Relaxed surfaces of AgTe2 (Pa-3)

Miller indices refer to the conventional cell with roughly a = 7.0 Å. A slab's termination, or an adsorbate's site, needn't be the most stable one. Unless it was free, the lattice is the bulk crystal's, which may come from another functional.

A (100) slab (8 Ag and 16 Te atoms), relaxed in r2SCAN+rVV10:
24
Lattice="6.9597 0 0 0 6.9597 0 0 0 26.4102" pbc="T T F"
Te 2.64 2.539 7.208
Te 0.84 6.019 7.208
Ag 0.11 3.4 8.181
Ag 3.37 6.88 8.181
Te 6.144 0.703 8.629
Te 4.295 4.183 8.629
Te 2.672 0.902 10.779
Te 0.808 4.382 10.779
Ag 6.905 0.109 11.411
Ag 3.535 3.589 11.411
Te 6.184 2.786 12.302
Te 4.256 6.266 12.302
Te 2.704 2.786 14.108
Te 0.776 6.266 14.108
Ag 3.425 0.109 15
Ag 0.055 3.589 15
Te 6.152 0.902 15.631
Te 4.288 4.382 15.631
Te 2.664 0.703 17.781
Te 0.816 4.183 17.781
Ag 3.59 3.4 18.229
Ag 6.85 6.88 18.229
Te 6.12 2.539 19.202
Te 4.32 6.019 19.202

A (201) slab (16 Ag and 32 Te atoms), relaxed in r2SCAN+rVV10:
48
Lattice="6.9597 0 0 0 15.5624 0 0 0 27.4008" pbc="T T F"
Te 1.048 3.969 7.287
Te 2.504 13.587 8.13
Ag 3.371 4.811 8.548
Te 4.288 11.588 8.576
Te 2.632 7.501 8.709
Ag 6.924 12.578 8.9
Te 6.196 4.978 9.07
Te 0.782 1.305 9.304
Ag 3.212 0.028 10.016
Ag 0.072 7.559 9.952
Te 6.049 14.857 10.178
Te 0.857 10.312 10.263
Te 4.332 8.074 10.749
Te 2.722 4.199 11.198
Ag 6.926 3.217 11.315
Ag 3.591 10.879 11.265
Te 4.25 2.006 11.74
Te 2.654 13.565 11.979
Te 6.258 11.234 12.329
Te 0.875 7.209 12.715
Ag 6.905 14.06 12.877
Ag 3.573 6.232 12.967
Te 0.786 1.289 13.347
Te 6.221 5.13 13.393
Te 2.741 10.432 14.008
Te 4.266 14.274 14.054
Ag 0.093 9.331 14.434
Ag 3.425 1.502 14.523
Te 4.355 8.354 14.685
Te 2.778 4.329 15.072
Te 6.133 1.998 15.422
Te 0.77 13.556 15.66
Ag 0.111 4.683 16.136
Ag 3.446 12.346 16.086
Te 6.202 11.363 16.203
Te 0.852 7.488 16.652
Te 4.337 5.25 17.137
Te 2.569 0.705 17.223
Ag 3.552 8.004 17.449
Ag 6.692 15.535 17.385
Te 4.262 14.258 18.096
Te 2.716 10.584 18.33
Ag 3.445 2.985 18.501
Te 6.112 8.062 18.692
Te 0.808 3.975 18.825
Ag 6.851 10.752 18.853
Te 5.983 1.975 19.271
Te 4.528 11.594 20.114

A (210) slab (16 Ag and 32 Te atoms), relaxed in r2SCAN+rVV10:
48
Lattice="6.9597 0 0 0 15.5624 0 0 0 27.5523" pbc="T T F"
Te 4.427 1.942 7.41
Te 2.693 3.968 7.928
Te 2.379 8.058 7.99
Te 0.96 15.474 8.014
Ag 0.213 2.582 8.108
Ag 3.527 0.021 9.292
Ag 0.018 7.78 9.398
Te 4.195 7.444 9.91
Te 6.242 15.06 10.129
Te 4.337 11.4 10.161
Te 6.094 3.645 10.417
Ag 3.43 4.711 10.613
Ag 6.881 12.455 10.929
Te 2.704 13.427 10.963
Te 2.626 1.967 11.232
Te 0.752 5.693 11.16
Te 0.793 9.813 11.2
Ag 3.588 9.356 12.052
Ag 6.919 1.5 12.217
Te 4.232 1.197 13.285
Te 6.199 9.098 13.339
Te 4.261 5.161 13.366
Te 6.127 12.93 13.68
Ag 3.418 13.947 13.703
Ag 6.897 6.284 13.85
Te 2.647 7.301 13.872
Te 2.719 11.133 14.213
Te 0.782 15.071 14.187
Te 0.753 3.471 14.267
Ag 3.439 3.169 15.335
Ag 0.108 10.875 15.501
Te 6.106 2.702 16.321
Te 4.273 10.418 16.352
Te 4.232 14.538 16.392
Te 6.184 6.804 16.589
Ag 3.402 7.776 16.623
Ag 6.91 15.52 16.939
Te 2.614 1.024 17.135
Te 2.762 5.171 17.424
Te 0.857 8.831 17.392
Te 0.715 12.787 17.643
Ag 3.498 12.451 18.154
Ag 0.047 4.647 18.261
Ag 3.693 2.086 19.444
Te 4.44 4.758 19.538
Te 6.173 0.701 19.624
Te 5.859 12.173 19.563
Te 0.947 2.726 20.142
